Relaxed surfaces of Cu2LiP (P-3m1)

Miller indices refer to the conventional cell with roughly a = 3.9 Å, c = 7.3 Å. A slab's termination, or an adsorbate's site, needn't be the most stable one. Unless it was free, the lattice is the bulk crystal's, which may come from another functional.

A (10-10) slab (12 Cu, 6 Li and 6 P atoms), relaxed in r2SCAN with the first 10 atoms held:
24
Lattice="3.9976 0 0 0 7.485 0 0 0 24.5261" pbc="T T F"
Cu 1.999 1.64 10.532
Cu 1.999 5.845 10.532
P 0 1.852 11.686
Li 0 4.443 11.686
Cu 0 7.006 11.686
Cu 1.999 0.479 12.84
Li 1.999 3.042 12.84
P 1.999 5.633 12.84
Cu 0 1.64 13.994
Cu 0 5.845 13.994
Cu 0 1.566 7.39
Li 1.999 4.528 8.022
P 1.999 1.973 8.128
Cu 1.999 7.18 8.481
P 0 5.718 9.185
Li 0 3.148 9.375
Cu 0 0.52 9.563
Cu 1.999 6.965 14.963
Li 1.999 4.337 15.151
P 1.999 1.767 15.341
Cu 0 0.305 16.045
P 0 5.512 16.398
Li 0 2.957 16.505
Cu 1.999 5.919 17.137

A (10-10) slab (12 Cu, 6 Li and 6 P atoms), relaxed in r2SCAN with the first 12 atoms held:
24
Lattice="3.9976 0 0 0 7.485 0 0 0 24.5261" pbc="T T F"
Cu 0 1.566 6.14
Li 1.999 4.528 6.772
P 1.999 1.973 6.878
Cu 1.999 7.18 7.231
P 0 5.718 7.935
Li 0 3.148 8.125
Cu 0 0.52 8.313
Cu 1.999 1.64 9.282
Cu 1.999 5.845 9.282
P 0 1.852 10.436
Li 0 4.443 10.436
Cu 0 7.006 10.436
Cu 1.999 0.547 11.415
P 1.999 5.614 11.578
Li 1.999 3.035 11.693
Cu 0 1.594 12.746
Cu 0 5.651 12.815
Cu 1.999 6.994 13.517
Li 1.999 4.319 14.003
P 1.999 1.724 14.119
Cu 0 0.208 14.78
P 0 5.437 15.2
Li 0 2.872 15.279
Cu 1.999 6.122 15.771

A (10-10) slab with H added as an adsorbate (24 Cu, 1 H, 12 Li and 12 P atoms), relaxed in r2SCAN with the first 24 atoms held:
49
Lattice="-7.9952 0 0 -3.9976 -7.485 0 0 0 24.5261" pbc="T T F"
Cu -7.995 -5.919 6.14
Cu -3.998 -5.919 6.14
Li -5.996 -2.957 6.772
Li -1.999 -2.957 6.772
P -9.994 -5.512 6.878
P -5.996 -5.512 6.878
Cu -5.996 -0.305 7.231
Cu -1.999 -0.305 7.231
P -7.995 -1.767 7.935
P -3.998 -1.767 7.935
Li -7.995 -4.337 8.125
Li -3.998 -4.337 8.125
Cu -7.995 -6.965 8.313
Cu -3.998 -6.965 8.313
Cu -9.994 -5.845 9.282
Cu -5.996 -5.845 9.282
Cu -5.996 -1.64 9.282
Cu -1.999 -1.64 9.282
P -7.995 -5.633 10.436
P -3.998 -5.633 10.436
Li -7.995 -3.042 10.436
Li -3.998 -3.042 10.436
Cu -7.995 -0.479 10.436
Cu -3.998 -0.479 10.436
Cu -9.994 -6.934 11.435
P -1.999 -1.945 11.505
Li -5.996 -4.632 11.649
Li -9.994 -4.465 11.581
P -5.996 -1.896 11.556
Cu -5.996 -7.365 12.381
Cu -8.008 -5.83 12.706
Cu -3.985 -5.83 12.706
Cu -8.075 -1.704 12.797
Cu -3.918 -1.704 12.797
Cu -5.996 -0.62 13.464
Li -1.999 -3.108 13.813
P -9.994 -5.75 14.012
Li -5.996 -3.271 14.049
P -5.996 -5.819 14.103
Cu -11.764 -7.137 14.743
Cu -8.224 -7.137 14.743
Cu -1.999 -0.499 14.973
P -8.075 -1.912 15.159
P -3.918 -1.912 15.159
Cu -5.996 -1.432 15.745
Li -8.415 -4.503 15.763
Li -3.578 -4.503 15.763
Cu -1.999 -2.591 16.248
H -9.994 -4.003 16.936

A (10-10) slab with H added as an adsorbate (24 Cu, 1 H, 12 Li and 12 P atoms), relaxed in r2SCAN with the first 24 atoms held:
49
Lattice="-7.9952 0 0 -3.9976 -7.485 0 0 0 24.5261" pbc="T T F"
Cu -7.995 -5.919 6.14
Cu -3.998 -5.919 6.14
Li -5.996 -2.957 6.772
Li -1.999 -2.957 6.772
P -9.994 -5.512 6.878
P -5.996 -5.512 6.878
Cu -5.996 -0.305 7.231
Cu -1.999 -0.305 7.231
P -7.995 -1.767 7.935
P -3.998 -1.767 7.935
Li -7.995 -4.337 8.125
Li -3.998 -4.337 8.125
Cu -7.995 -6.965 8.313
Cu -3.998 -6.965 8.313
Cu -9.994 -5.845 9.282
Cu -5.996 -5.845 9.282
Cu -5.996 -1.64 9.282
Cu -1.999 -1.64 9.282
P -7.995 -5.633 10.436
P -3.998 -5.633 10.436
Li -7.995 -3.042 10.436
Li -3.998 -3.042 10.436
Cu -7.995 -0.479 10.436
Cu -3.998 -0.479 10.436
Cu -10.051 -6.922 11.483
Cu -6.05 -6.908 11.533
Li -6.052 -4.417 11.609
P -5.799 -1.821 11.589
P -1.855 -1.824 11.565
Li -10.057 -4.398 11.721
Cu -8.14 -5.82 12.736
Cu -7.769 -1.962 12.728
Cu -4.016 -5.859 12.819
Cu -3.742 -1.675 12.889
Cu -5.808 -0.457 13.634
Cu -1.423 -0.449 13.582
P -6.092 -5.672 13.836
Li -5.702 -3.162 13.86
P -10.073 -5.704 14.097
Li -1.901 -3.126 14.154
Cu -7.583 -7.267 14.666
P -7.815 -2.069 15.026
Cu -11.535 -7.227 15.239
Li -7.904 -4.593 15.196
P -3.654 -1.924 15.32
Li -4.198 -4.813 15.551
Cu -5.77 -1.618 15.769
Cu -1.644 -0.863 15.933
H -4.638 -6.9 16.414

A (10-10) slab (24 Cu, 12 Li and 12 P atoms), relaxed in r2SCAN with the first 24 atoms held:
48
Lattice="-7.9952 0 0 -3.9976 -7.485 0 0 0 24.5261" pbc="T T F"
Cu -7.995 -5.919 6.14
Cu -3.998 -5.919 6.14
Li -5.996 -2.957 6.772
Li -1.999 -2.957 6.772
P -9.994 -5.512 6.878
P -5.996 -5.512 6.878
Cu -5.996 -0.305 7.231
Cu -1.999 -0.305 7.231
P -7.995 -1.767 7.935
P -3.998 -1.767 7.935
Li -7.995 -4.337 8.125
Li -3.998 -4.337 8.125
Cu -7.995 -6.965 8.313
Cu -3.998 -6.965 8.313
Cu -9.994 -5.845 9.282
Cu -5.996 -5.845 9.282
Cu -5.996 -1.64 9.282
Cu -1.999 -1.64 9.282
P -7.995 -5.633 10.436
P -3.998 -5.633 10.436
Li -7.995 -3.042 10.436
Li -3.998 -3.042 10.436
Cu -7.995 -0.479 10.436
Cu -3.998 -0.479 10.436
Cu -9.994 -6.947 11.346
P -1.999 -1.949 11.519
Li -5.996 -4.593 11.624
Li -9.994 -4.471 11.568
P -5.996 -1.886 11.579
Cu -5.996 -7.223 12.048
Cu -8.062 -5.898 12.734
Cu -3.931 -5.898 12.734
Cu -8.107 -1.653 12.807
Cu -3.886 -1.653 12.807
Cu -5.996 -0.501 13.405
Li -1.999 -3.158 13.808
Li -5.996 -3.136 13.852
P -5.996 -5.737 13.975
P -9.994 -5.735 14.187
Cu -1.999 -0.477 14.486
Cu -11.728 -7.195 14.843
Cu -8.26 -7.195 14.843
Li -7.966 -4.532 15.237
Li -4.027 -4.532 15.237
P -8.054 -1.973 15.175
P -3.939 -1.973 15.175
Cu -5.996 -1.46 15.723
Cu -1.999 -2.275 16.112

A (10-10) slab with CO added as an adsorbate (1 C, 24 Cu, 12 Li, 1 O and 12 P atoms), relaxed in r2SCAN with the first 24 atoms held:
50
Lattice="-7.9952 0 0 -3.9976 -7.485 0 0 0 24.5261" pbc="T T F"
Cu -7.995 -5.919 6.14
Cu -3.998 -5.919 6.14
Li -5.996 -2.957 6.772
Li -1.999 -2.957 6.772
P -9.994 -5.512 6.878
P -5.996 -5.512 6.878
Cu -5.996 -0.305 7.231
Cu -1.999 -0.305 7.231
P -7.995 -1.767 7.935
P -3.998 -1.767 7.935
Li -7.995 -4.337 8.125
Li -3.998 -4.337 8.125
Cu -7.995 -6.965 8.313
Cu -3.998 -6.965 8.313
Cu -9.994 -5.845 9.282
Cu -5.996 -5.845 9.282
Cu -5.996 -1.64 9.282
Cu -1.999 -1.64 9.282
P -7.995 -5.633 10.436
P -3.998 -5.633 10.436
Li -7.995 -3.042 10.436
Li -3.998 -3.042 10.436
Cu -7.995 -0.479 10.436
Cu -3.998 -0.479 10.436
Cu -5.996 -6.992 11.476
Li -5.997 -4.455 11.535
P -5.996 -1.938 11.516
Li -9.993 -4.607 11.597
P -1.998 -1.871 11.576
Cu -9.993 -7.346 12.33
Cu -7.962 -5.879 12.72
Cu -4.029 -5.878 12.72
Cu -7.978 -1.67 12.744
Cu -4.014 -1.67 12.745
Cu -1.998 -0.466 13.705
Li -5.996 -3.032 13.803
P -5.995 -5.577 13.878
Li -1.998 -3.127 13.866
P -9.992 -5.696 14.009
Cu -11.402 -7.419 14.575
Cu -8.583 -7.419 14.576
P -8.03 -2.043 15.118
P -3.961 -2.044 15.118
Li -7.973 -4.605 15.212
Li -4.016 -4.606 15.212
Cu -5.994 -6.657 15.781
Cu -5.996 -1.617 15.795
Cu -1.998 -1.584 16.007
C -5.996 -7.472 17.437
O -1.998 -0.218 18.567
